Relaxed crystal structures

TaFePt6 (P4/mmm), relaxed in r2SCAN:
{"group": "P4/mmm", "cell": {"a": 5.564, "c": 3.917}, "sites": [["Ta", "1a", 0, 0, 0], ["Fe", "1c", 0.5, 0.5, 0], ["Pt", "2f", 0, 0.5, 0], ["Pt", "4k", 0.249, 0.249, 0.5]]}

TaFePt6 (P4/mmm), relaxed in r2SCAN:
{"group": "P4/mmm", "cell": {"a": 3.944, "c": 7.823}, "sites": [["Ta", "1a", 0, 0, 0], ["Fe", "1d", 0.5, 0.5, 0.5], ["Pt", "1c", 0.5, 0.5, 0], ["Pt", "1b", 0, 0, 0.5], ["Pt", "4i", 0, 0.5, 0.2492]]}
